Relaxed structures from a DFT study of interstitial C at the coincidence interface of tetragonal MoSi2(110) with N-terminated wurtzite AlN(000-1)

They can include metastable forms and reference structures, such as a clean host or a free molecule. Learned potentials proposed many of the starting structures, and made any amorphous part.

A slab (Al36Mo27N36Si54, net moment 6.1 μB), relaxed in r2SCAN with the first 30 atoms held:
153
Lattice="9.0347 0 0 4.4959 7.8367 0 0 0 37.78" pbc="T T F"
N 1.298 1.207 13.974
N 8.833 3.816 14.021
N 7.306 6.453 14.024
N 4.281 1.218 14.091
N 7.326 1.229 14.098
N 2.79 3.796 14.084
N 5.795 3.817 14.109
N 4.314 6.432 14.093
N 10.301 6.428 14.138
Al 2.757 0.34 14.695
Al 8.858 0.356 14.735
Al 10.304 2.911 14.682
Al 5.811 0.359 14.801
Al 4.296 2.95 14.805
Al 7.338 2.995 14.759
Al 8.756 5.531 14.757
Al 5.85 5.563 14.759
Al 11.84 5.551 14.793
Si 12.154 7.495 17.202
Mo 0.936 0.997 17.265
Si 7.702 2.291 17.278
Si 9.954 3.616 17.256
Mo 7.682 4.904 17.3
Si 5.426 6.222 17.276
Si 9.951 6.218 17.268
Si 7.698 7.517 17.259
Mo 5.437 1.001 17.413
Si 3.211 2.314 17.371
Si 5.39 3.575 17.36
Mo 3.178 4.898 17.41
N 5.815 0.337 6.5
N 10.325 2.952 6.505
N 5.798 5.563 6.502
N 4.301 2.95 6.748
N 11.822 5.565 6.749
N 2.804 0.339 6.754
N 8.824 0.337 6.755
N 7.311 2.95 6.75
N 8.813 5.565 6.752
Al 4.383 1.169 7.102
Al 7.246 1.169 7.107
Al 1.295 1.293 7.095
Al 2.726 3.784 7.099
Al 8.888 3.782 7.097
Al 5.806 3.906 7.101
Al 4.364 6.392 7.106
Al 7.234 6.392 7.099
Al 10.318 6.519 7.108
N 1.294 1.206 9.038
N 4.314 1.214 9.042
N 7.317 1.212 9.047
N 2.803 3.83 9.041
N 5.807 3.82 9.04
N 8.812 3.826 9.038
N 4.29 6.432 9.046
N 7.308 6.433 9.039
N 10.322 6.437 9.048
Al 2.809 0.339 9.621
Al 8.819 0.335 9.634
Al 4.303 2.952 9.643
Al 7.31 2.951 9.641
Al 10.327 2.956 9.615
Al 5.799 5.561 9.637
Al 8.817 5.567 9.637
Al 5.815 0.338 9.658
Al 11.822 5.565 9.658
N 2.812 0.34 11.526
N 8.813 0.332 11.546
N 10.33 2.957 11.522
N 8.819 5.568 11.546
N 5.814 0.336 11.581
N 4.303 2.951 11.559
N 7.306 2.951 11.557
N 5.797 5.557 11.554
N 11.819 5.565 11.582
Al 1.296 1.209 12.087
Al 8.822 3.825 12.129
Al 7.309 6.438 12.132
Al 4.303 1.213 12.171
Al 7.32 1.215 12.183
Al 2.796 3.818 12.166
Al 5.803 3.821 12.177
Al 4.298 6.434 12.18
Al 10.311 6.432 12.21
Si 4.323 0.34 19.538
Si 8.851 0.348 19.479
Si 2.035 1.633 19.532
Si 6.562 1.638 19.538
Mo 8.826 2.95 19.544
Si 6.575 4.263 19.535
Si 11.087 4.262 19.536
Si 4.292 5.558 19.536
Si 8.802 5.553 19.501
Mo 6.556 6.869 19.544
Mo 4.304 2.948 19.615
Mo 11.077 6.871 19.569
Mo 0.922 0.99 21.811
Mo 5.442 0.99 21.831
Si 3.186 2.3 21.811
Si 7.711 2.303 21.796
Si 5.43 3.601 21.816
Si 9.939 3.598 21.798
Mo 3.174 4.912 21.829
Mo 7.694 4.911 21.818
Si 5.442 6.225 21.8
Si 9.958 6.223 21.794
Si 7.671 7.512 21.804
Si 12.189 7.515 21.791
Si 4.325 0.343 24.076
Si 8.841 0.339 24.057
Si 2.04 1.633 24.058
Si 6.558 1.636 24.066
Mo 8.83 2.945 24.078
Mo 4.308 2.955 24.078
Si 6.584 4.27 24.072
Si 11.09 4.264 24.06
Si 4.292 5.561 24.07
Si 8.809 5.56 24.071
Mo 6.554 6.873 24.085
Mo 11.072 6.866 24.081
Mo 0.923 0.974 26.341
Mo 5.438 0.993 26.335
Si 3.183 2.297 26.302
Si 7.702 2.298 26.324
Si 5.442 3.608 26.305
Si 9.939 3.596 26.328
Mo 3.183 4.908 26.348
Mo 7.69 4.916 26.336
Si 12.192 7.52 26.321
Si 5.454 6.216 26.362
Si 9.947 6.22 26.358
Si 7.673 7.508 26.385
Si 2.062 1.656 28.529
Mo 4.273 2.95 28.523
Mo 8.843 2.964 28.525
Mo 11.081 6.909 28.538
Si 4.379 0.256 28.648
Si 8.838 0.4 28.584
Si 6.503 1.733 28.597
Si 6.64 4.215 28.606
Si 11.013 4.328 28.574
Si 4.332 5.457 28.564
Si 8.818 5.569 28.731
Mo 6.558 6.836 28.667
Si 7.498 1.204 30.649
Si 3.537 1.276 30.62
Mo 4.069 6.73 30.613
Mo 1.004 1.334 30.727
Mo 3.291 3.78 30.669
Si 9.704 3.786 30.827
Si 5.721 4.838 30.771
Si 10.805 5.875 30.841
Si 6.581 6.98 31.286

A slab (Al36CMo27N36Si54, net moment 6.1 μB), relaxed in r2SCAN with the first 30 atoms held:
154
Lattice="9.0347 0 0 4.4959 7.8367 0 0 0 37.78" pbc="T T F"
N 1.298 1.207 13.974
N 8.833 3.816 14.021
N 7.306 6.453 14.024
N 4.281 1.218 14.091
N 7.326 1.229 14.098
N 2.79 3.796 14.084
N 5.795 3.817 14.109
N 4.314 6.432 14.093
N 10.301 6.428 14.138
Al 2.757 0.34 14.695
Al 8.858 0.356 14.735
Al 10.304 2.911 14.682
Al 5.811 0.359 14.801
Al 4.296 2.95 14.805
Al 7.338 2.995 14.759
Al 8.756 5.531 14.757
Al 5.85 5.563 14.759
Al 11.84 5.551 14.793
Si 12.154 7.495 17.202
Mo 0.936 0.997 17.265
Si 7.702 2.291 17.278
Si 9.954 3.616 17.256
Mo 7.682 4.904 17.3
Si 5.426 6.222 17.276
Si 9.951 6.218 17.268
Si 7.698 7.517 17.259
Mo 5.437 1.001 17.413
Si 3.211 2.314 17.371
Si 5.39 3.575 17.36
Mo 3.178 4.898 17.41
N 5.815 0.337 6.5
N 10.325 2.952 6.506
N 5.798 5.563 6.502
N 4.301 2.95 6.748
N 11.822 5.565 6.749
N 2.804 0.339 6.754
N 8.824 0.337 6.755
N 7.311 2.95 6.75
N 8.813 5.565 6.752
Al 4.383 1.169 7.102
Al 7.246 1.169 7.107
Al 1.295 1.293 7.096
Al 2.726 3.784 7.1
Al 8.888 3.782 7.097
Al 5.806 3.906 7.101
Al 4.364 6.392 7.106
Al 7.234 6.392 7.099
Al 10.318 6.519 7.108
N 1.294 1.206 9.039
N 4.314 1.214 9.042
N 7.317 1.212 9.047
N 2.803 3.83 9.041
N 5.807 3.821 9.04
N 8.812 3.826 9.039
N 4.29 6.432 9.046
N 7.308 6.433 9.039
N 10.322 6.437 9.048
Al 2.809 0.339 9.621
Al 8.819 0.335 9.634
Al 4.304 2.952 9.643
Al 7.31 2.951 9.641
Al 10.327 2.956 9.615
Al 5.799 5.561 9.637
Al 8.817 5.567 9.637
Al 5.815 0.338 9.658
Al 11.822 5.565 9.658
N 2.812 0.34 11.526
N 8.813 0.332 11.546
N 10.33 2.957 11.522
N 8.819 5.568 11.546
N 5.814 0.336 11.581
N 4.303 2.951 11.559
N 7.306 2.951 11.557
N 5.797 5.558 11.554
N 11.819 5.566 11.582
Al 1.296 1.209 12.087
Al 8.822 3.825 12.13
Al 7.309 6.438 12.132
Al 4.303 1.213 12.171
Al 7.32 1.215 12.183
Al 2.796 3.818 12.166
Al 5.803 3.821 12.177
Al 4.298 6.434 12.18
Al 10.311 6.432 12.21
Si 4.323 0.341 19.539
Si 8.852 0.349 19.48
Si 2.036 1.634 19.534
Si 6.562 1.638 19.539
Mo 8.826 2.95 19.542
Si 6.574 4.263 19.536
Si 11.087 4.262 19.537
Si 4.293 5.558 19.537
Si 8.803 5.554 19.501
Mo 6.556 6.869 19.542
Mo 4.304 2.948 19.613
Mo 11.078 6.871 19.567
Mo 0.923 0.992 21.809
Mo 5.442 0.99 21.827
Si 3.186 2.3 21.816
Si 7.709 2.302 21.796
Si 5.427 3.599 21.818
Si 9.941 3.599 21.797
Mo 3.175 4.911 21.826
Mo 7.693 4.91 21.813
Si 5.441 6.226 21.803
Si 9.959 6.223 21.795
Si 7.672 7.513 21.804
Si 12.193 7.516 21.791
Si 4.324 0.342 24.081
Si 8.847 0.343 24.062
Si 2.044 1.636 24.069
Si 6.552 1.633 24.067
Mo 4.305 2.949 24.083
Mo 8.825 2.945 24.069
Si 6.57 4.265 24.064
Si 11.095 4.264 24.065
Si 4.295 5.559 24.076
Si 8.805 5.559 24.06
Mo 6.555 6.874 24.074
Mo 11.078 6.87 24.075
Mo 0.937 0.996 26.349
Si 7.684 2.306 26.292
Si 9.95 3.612 26.305
Mo 3.191 4.905 26.342
Mo 7.678 4.917 26.314
Si 9.977 6.226 26.309
Si 12.208 7.518 26.338
Mo 5.433 0.986 26.353
Si 3.202 2.299 26.356
Si 5.407 3.577 26.354
Si 5.439 6.224 26.355
Si 7.685 7.525 26.38
Mo 8.802 3 28.447
Si 8.87 5.562 28.475
Mo 11.145 6.88 28.543
Si 8.789 0.464 28.556
Si 6.569 1.63 28.621
Si 1.995 1.779 28.575
Si 6.546 4.199 28.555
Si 11.069 4.279 28.628
Si 4.348 5.488 28.614
Mo 6.638 6.761 28.585
Si 4.402 0.23 28.726
Mo 4.316 2.934 28.653
Mo 2.868 0.885 30.635
Si 9.515 1.756 30.612
Mo 4.652 7.065 30.605
Si 7.34 5.112 30.67
Si 9.567 4.175 30.793
Mo 2.965 5.048 30.763
C 6.762 6.87 30.778
Si 5.263 1.627 30.943
Si 11.293 7.644 30.946
Si 5.169 3.955 31.01

A slab (Al36Mo27N36Si54, net moment 5.7 μB), relaxed in r2SCAN with the first 30 atoms held:
153
Lattice="9.0347 0 0 4.4959 7.8367 0 0 0 37.78" pbc="T T F"
N 1.298 1.207 13.974
N 8.833 3.816 14.021
N 7.306 6.453 14.024
N 4.281 1.218 14.091
N 7.326 1.229 14.098
N 2.79 3.796 14.084
N 5.795 3.817 14.109
N 4.314 6.432 14.093
N 10.301 6.428 14.138
Al 2.757 0.34 14.695
Al 8.858 0.356 14.735
Al 10.304 2.911 14.682
Al 5.811 0.359 14.801
Al 4.296 2.95 14.805
Al 7.338 2.995 14.759
Al 8.756 5.531 14.757
Al 5.85 5.563 14.759
Al 11.84 5.551 14.793
Si 12.154 7.495 17.202
Mo 0.936 0.997 17.265
Si 7.702 2.291 17.278
Si 9.954 3.616 17.256
Mo 7.682 4.904 17.3
Si 5.426 6.222 17.276
Si 9.951 6.218 17.268
Si 7.698 7.517 17.259
Mo 5.437 1.001 17.413
Si 3.211 2.314 17.371
Si 5.39 3.575 17.36
Mo 3.178 4.898 17.41
N 5.815 0.337 6.5
N 10.325 2.952 6.505
N 5.798 5.564 6.502
N 4.301 2.95 6.748
N 7.311 2.95 6.75
N 11.822 5.565 6.749
N 2.804 0.339 6.754
N 8.824 0.337 6.755
N 8.813 5.565 6.752
Al 4.383 1.169 7.102
Al 7.246 1.169 7.107
Al 1.295 1.293 7.096
Al 2.726 3.784 7.099
Al 8.888 3.782 7.097
Al 5.806 3.906 7.101
Al 4.364 6.392 7.105
Al 7.233 6.392 7.099
Al 10.318 6.52 7.108
N 1.294 1.206 9.038
N 4.314 1.214 9.042
N 7.317 1.212 9.047
N 2.803 3.83 9.041
N 5.807 3.821 9.04
N 8.812 3.826 9.038
N 4.29 6.433 9.046
N 7.308 6.433 9.039
N 10.322 6.437 9.047
Al 2.809 0.339 9.621
Al 8.82 0.335 9.634
Al 4.304 2.952 9.643
Al 7.31 2.951 9.641
Al 10.327 2.956 9.615
Al 5.799 5.561 9.637
Al 8.817 5.567 9.637
Al 5.815 0.338 9.658
Al 11.822 5.565 9.658
N 2.812 0.34 11.526
N 8.813 0.332 11.546
N 10.33 2.957 11.522
N 8.819 5.568 11.546
N 5.814 0.336 11.581
N 4.303 2.951 11.559
N 7.306 2.951 11.557
N 5.797 5.558 11.554
N 11.819 5.566 11.582
Al 1.296 1.209 12.087
Al 8.822 3.825 12.13
Al 7.309 6.438 12.132
Al 4.303 1.213 12.171
Al 7.32 1.215 12.183
Al 2.796 3.818 12.166
Al 5.803 3.821 12.177
Al 4.298 6.434 12.18
Al 10.311 6.432 12.21
Si 4.323 0.34 19.539
Si 8.852 0.349 19.48
Si 2.036 1.634 19.534
Si 6.563 1.638 19.539
Mo 8.826 2.95 19.542
Si 6.574 4.262 19.536
Si 11.087 4.261 19.537
Si 4.293 5.558 19.537
Si 8.803 5.553 19.501
Mo 6.557 6.869 19.542
Mo 4.304 2.948 19.614
Mo 11.078 6.871 19.567
Mo 0.924 0.991 21.81
Mo 5.443 0.99 21.828
Si 3.187 2.3 21.82
Si 7.71 2.301 21.798
Si 5.427 3.598 21.819
Si 9.941 3.598 21.798
Mo 3.174 4.91 21.826
Mo 7.693 4.91 21.814
Si 5.44 6.224 21.799
Si 9.959 6.222 21.795
Si 7.674 7.514 21.8
Si 12.192 7.516 21.791
Si 4.328 0.345 24.079
Si 8.843 0.342 24.061
Si 2.044 1.636 24.072
Si 6.555 1.634 24.073
Mo 4.308 2.949 24.088
Mo 8.825 2.94 24.069
Si 6.569 4.26 24.063
Si 11.096 4.26 24.067
Si 4.293 5.556 24.072
Si 8.805 5.555 24.062
Mo 6.554 6.876 24.069
Mo 11.077 6.869 24.074
Mo 0.93 0.995 26.348
Si 7.683 2.309 26.311
Si 9.945 3.606 26.309
Mo 3.19 4.902 26.339
Mo 7.683 4.91 26.297
Si 5.436 6.213 26.32
Si 9.977 6.214 26.31
Si 7.69 7.524 26.341
Si 12.202 7.518 26.346
Mo 5.439 0.99 26.36
Si 3.21 2.304 26.365
Si 5.426 3.586 26.39
Mo 8.796 2.991 28.479
Si 8.821 5.569 28.464
Mo 6.624 6.829 28.497
Mo 11.128 6.859 28.545
Si 8.786 0.439 28.588
Si 2.012 1.76 28.578
Si 11.066 4.266 28.599
Si 4.36 5.512 28.601
Si 4.406 0.201 28.686
Si 6.558 1.64 28.662
Mo 4.304 2.965 28.685
Si 6.589 4.272 28.696
Mo 2.868 0.636 30.558
Si 9.619 1.683 30.607
Mo 4.586 6.987 30.64
Si 9.438 4.299 30.656
Mo 2.899 4.963 30.749
Si 5.164 1.701 30.91
Si 7.05 5.838 30.855
Si 11.29 7.726 30.88
Si 5.223 4.146 31.003

A slab (Al36CMo27N36Si54, net moment 5.2 μB), relaxed in r2SCAN with the first 30 atoms held:
154
Lattice="9.0347 0 0 4.4959 7.8367 0 0 0 37.78" pbc="T T F"
N 1.298 1.207 13.974
N 8.833 3.816 14.021
N 7.306 6.453 14.024
N 4.281 1.218 14.091
N 7.326 1.229 14.098
N 2.79 3.796 14.084
N 5.795 3.817 14.109
N 4.314 6.432 14.093
N 10.301 6.428 14.138
Al 2.757 0.34 14.695
Al 8.858 0.356 14.735
Al 10.304 2.911 14.682
Al 5.811 0.359 14.801
Al 4.296 2.95 14.805
Al 7.338 2.995 14.759
Al 8.756 5.531 14.757
Al 5.85 5.563 14.759
Al 11.84 5.551 14.793
Si 12.154 7.495 17.202
Mo 0.936 0.997 17.265
Si 7.702 2.291 17.278
Si 9.954 3.616 17.256
Mo 7.682 4.904 17.3
Si 5.426 6.222 17.276
Si 9.951 6.218 17.268
Si 7.698 7.517 17.259
Mo 5.437 1.001 17.413
Si 3.211 2.314 17.371
Si 5.39 3.575 17.36
Mo 3.178 4.898 17.41
N 5.815 0.337 6.499
N 10.325 2.952 6.505
N 5.798 5.564 6.502
N 4.301 2.95 6.748
N 7.311 2.95 6.75
N 11.822 5.565 6.749
N 2.804 0.339 6.754
N 8.824 0.337 6.755
N 8.813 5.565 6.752
Al 4.383 1.169 7.102
Al 7.246 1.169 7.107
Al 1.295 1.293 7.095
Al 2.726 3.784 7.099
Al 8.888 3.782 7.097
Al 5.806 3.906 7.101
Al 4.364 6.392 7.106
Al 7.234 6.392 7.099
Al 10.318 6.519 7.108
N 1.294 1.206 9.038
N 4.314 1.214 9.041
N 7.317 1.212 9.046
N 2.803 3.83 9.04
N 5.807 3.821 9.04
N 8.812 3.826 9.038
N 4.29 6.432 9.046
N 7.308 6.433 9.039
N 10.322 6.437 9.047
Al 2.809 0.339 9.621
Al 8.819 0.335 9.634
Al 4.303 2.952 9.643
Al 7.31 2.951 9.641
Al 10.327 2.956 9.615
Al 5.799 5.561 9.637
Al 8.817 5.567 9.637
Al 5.815 0.338 9.658
Al 11.822 5.565 9.658
N 2.812 0.34 11.526
N 8.813 0.332 11.546
N 10.33 2.957 11.522
N 8.819 5.568 11.546
N 5.814 0.336 11.581
N 4.303 2.951 11.559
N 7.306 2.951 11.557
N 5.797 5.557 11.554
N 11.819 5.565 11.581
Al 1.296 1.209 12.087
Al 8.822 3.825 12.129
Al 7.309 6.438 12.132
Al 4.303 1.213 12.171
Al 7.32 1.215 12.183
Al 2.796 3.818 12.166
Al 5.803 3.821 12.177
Al 4.298 6.434 12.18
Al 10.311 6.432 12.21
Si 4.323 0.34 19.538
Si 8.852 0.348 19.479
Si 2.034 1.633 19.532
Si 6.562 1.638 19.538
Mo 8.826 2.95 19.545
Si 6.575 4.263 19.534
Si 11.088 4.262 19.536
Si 4.292 5.558 19.536
Si 8.802 5.553 19.5
Mo 6.556 6.869 19.545
Mo 4.304 2.948 19.615
Mo 11.078 6.871 19.569
Mo 0.922 0.989 21.813
Mo 5.443 0.99 21.832
Si 3.187 2.3 21.812
Si 7.711 2.302 21.797
Si 5.43 3.6 21.813
Si 9.94 3.598 21.797
Mo 3.175 4.912 21.829
Mo 7.694 4.91 21.817
Si 5.442 6.225 21.8
Si 9.959 6.223 21.794
Si 7.671 7.512 21.802
Si 12.19 7.515 21.79
Si 4.326 0.341 24.073
Si 8.838 0.337 24.06
Si 2.036 1.631 24.06
Si 6.556 1.633 24.072
Mo 8.828 2.945 24.082
Mo 4.309 2.955 24.077
Si 6.582 4.267 24.066
Si 11.093 4.264 24.058
Si 4.294 5.562 24.072
Si 8.808 5.557 24.065
Mo 6.556 6.871 24.086
Mo 11.073 6.864 24.084
Mo 0.924 0.965 26.348
Mo 5.442 0.999 26.342
Si 3.194 2.298 26.28
Si 7.708 2.297 26.323
Si 5.45 3.604 26.32
Si 9.95 3.595 26.327
Mo 3.199 4.902 26.349
Mo 7.682 4.923 26.34
Si 9.951 6.22 26.333
Si 5.445 6.22 26.358
Si 7.664 7.506 26.373
Si 12.2 7.52 26.351
Si 2.09 1.675 28.454
Mo 4.299 2.923 28.535
Mo 8.868 2.975 28.507
Mo 11.021 6.91 28.524
Si 4.316 0.284 28.641
Si 6.567 1.678 28.613
Si 6.67 4.196 28.626
Si 11.038 4.311 28.575
Si 4.292 5.506 28.606
Si 8.831 5.556 28.614
Si 8.791 0.466 28.703
Mo 6.595 6.846 28.741
C 3.037 0.099 30.505
Mo 1.271 1.268 30.655
Mo 3.373 3.847 30.68
Mo 4.098 6.782 30.679
Si 6.546 0.425 30.844
Si 4.288 1.485 30.82
Si 9.776 3.716 30.789
Si 5.755 4.766 30.767
Si 10.787 5.873 30.877
Si 6.529 6.791 31.55

A slab (Al36Mo27N36Si54, net moment 6.9 μB), relaxed in r2SCAN with the first 30 atoms held:
153
Lattice="9.0347 0 0 4.4959 7.8367 0 0 0 37.78" pbc="T T F"
N 1.298 1.207 13.974
N 8.833 3.816 14.021
N 7.306 6.453 14.024
N 4.281 1.218 14.091
N 7.326 1.229 14.098
N 2.79 3.796 14.084
N 5.795 3.817 14.109
N 4.314 6.432 14.093
N 10.301 6.428 14.138
Al 2.757 0.34 14.695
Al 8.858 0.356 14.735
Al 10.304 2.911 14.682
Al 5.811 0.359 14.801
Al 4.296 2.95 14.805
Al 7.338 2.995 14.759
Al 8.756 5.531 14.757
Al 5.85 5.563 14.759
Al 11.84 5.551 14.793
Si 12.154 7.495 17.202
Mo 0.936 0.997 17.265
Si 7.702 2.291 17.278
Si 9.954 3.616 17.256
Mo 7.682 4.904 17.3
Si 5.426 6.222 17.276
Si 9.951 6.218 17.268
Si 7.698 7.517 17.259
Mo 5.437 1.001 17.413
Si 3.211 2.314 17.371
Si 5.39 3.575 17.36
Mo 3.178 4.898 17.41
N 5.815 0.337 6.498
N 10.325 2.952 6.506
N 5.798 5.564 6.502
N 4.301 2.95 6.748
N 7.311 2.95 6.75
N 11.822 5.565 6.749
N 2.804 0.339 6.754
N 8.824 0.337 6.755
N 8.813 5.564 6.752
Al 4.383 1.169 7.101
Al 7.245 1.169 7.106
Al 1.295 1.293 7.096
Al 2.726 3.784 7.1
Al 8.888 3.782 7.098
Al 5.806 3.906 7.1
Al 4.364 6.392 7.105
Al 7.233 6.392 7.099
Al 10.318 6.52 7.108
N 1.294 1.206 9.039
N 4.314 1.214 9.041
N 7.317 1.212 9.046
N 2.803 3.83 9.041
N 5.807 3.82 9.04
N 8.812 3.826 9.039
N 4.29 6.432 9.045
N 7.308 6.433 9.039
N 10.322 6.437 9.047
Al 2.809 0.339 9.621
Al 8.819 0.335 9.634
Al 4.304 2.952 9.643
Al 7.31 2.951 9.641
Al 10.327 2.956 9.615
Al 5.799 5.561 9.637
Al 8.817 5.567 9.637
Al 5.815 0.338 9.658
Al 11.822 5.565 9.658
N 2.812 0.34 11.526
N 8.813 0.332 11.546
N 10.33 2.957 11.522
N 8.819 5.569 11.546
N 5.814 0.336 11.581
N 4.303 2.951 11.559
N 7.306 2.951 11.557
N 5.797 5.557 11.553
N 11.819 5.565 11.582
Al 1.296 1.209 12.087
Al 8.822 3.825 12.129
Al 7.309 6.438 12.132
Al 4.303 1.213 12.171
Al 7.32 1.215 12.183
Al 2.796 3.818 12.166
Al 5.803 3.821 12.177
Al 4.298 6.434 12.18
Al 10.311 6.432 12.21
Si 4.323 0.34 19.538
Si 8.852 0.348 19.479
Si 2.035 1.633 19.533
Si 6.562 1.637 19.539
Mo 8.826 2.949 19.543
Si 6.575 4.263 19.534
Si 11.088 4.261 19.536
Si 4.292 5.557 19.536
Si 8.803 5.553 19.501
Mo 6.557 6.869 19.543
Mo 4.305 2.947 19.614
Mo 11.078 6.87 19.568
Mo 0.923 0.989 21.811
Mo 5.444 0.989 21.829
Si 3.187 2.299 21.813
Si 7.712 2.301 21.797
Si 5.431 3.599 21.816
Si 9.94 3.597 21.798
Mo 3.175 4.911 21.828
Mo 7.695 4.909 21.816
Si 5.443 6.224 21.798
Si 9.96 6.223 21.794
Si 7.672 7.511 21.805
Si 12.191 7.514 21.792
Si 4.327 0.342 24.077
Si 8.841 0.338 24.064
Si 2.038 1.631 24.061
Si 6.56 1.633 24.067
Mo 4.311 2.95 24.076
Mo 8.829 2.944 24.078
Si 6.583 4.268 24.072
Si 11.093 4.262 24.061
Si 4.295 5.559 24.068
Si 8.81 5.556 24.064
Mo 6.556 6.871 24.082
Mo 11.074 6.866 24.082
Mo 0.918 0.97 26.349
Mo 5.437 1 26.346
Si 3.186 2.294 26.299
Si 7.704 2.298 26.326
Si 5.447 3.602 26.311
Si 9.944 3.593 26.327
Mo 3.193 4.892 26.333
Mo 7.692 4.915 26.336
Si 9.951 6.212 26.343
Si 12.202 7.519 26.34
Si 5.449 6.214 26.37
Si 7.663 7.504 26.361
Si 2.097 1.629 28.516
Mo 4.294 2.96 28.536
Mo 8.861 2.98 28.527
Si 11.028 4.318 28.547
Mo 11.044 6.896 28.511
Si 4.344 0.279 28.593
Si 6.641 4.203 28.591
Si 4.281 5.513 28.577
Si 8.781 0.474 28.663
Si 6.564 1.684 28.671
Si 8.806 5.574 28.692
Mo 6.544 6.824 28.671
Mo 4.111 6.838 30.637
Mo 1.156 1.331 30.709
Si 3.727 1.436 30.728
Mo 3.287 3.9 30.657
Si 5.688 4.907 30.742
Si 5.987 0.509 30.752
Si 9.751 3.811 30.758
Si 10.772 5.984 30.916
Si 6.648 6.985 31.265
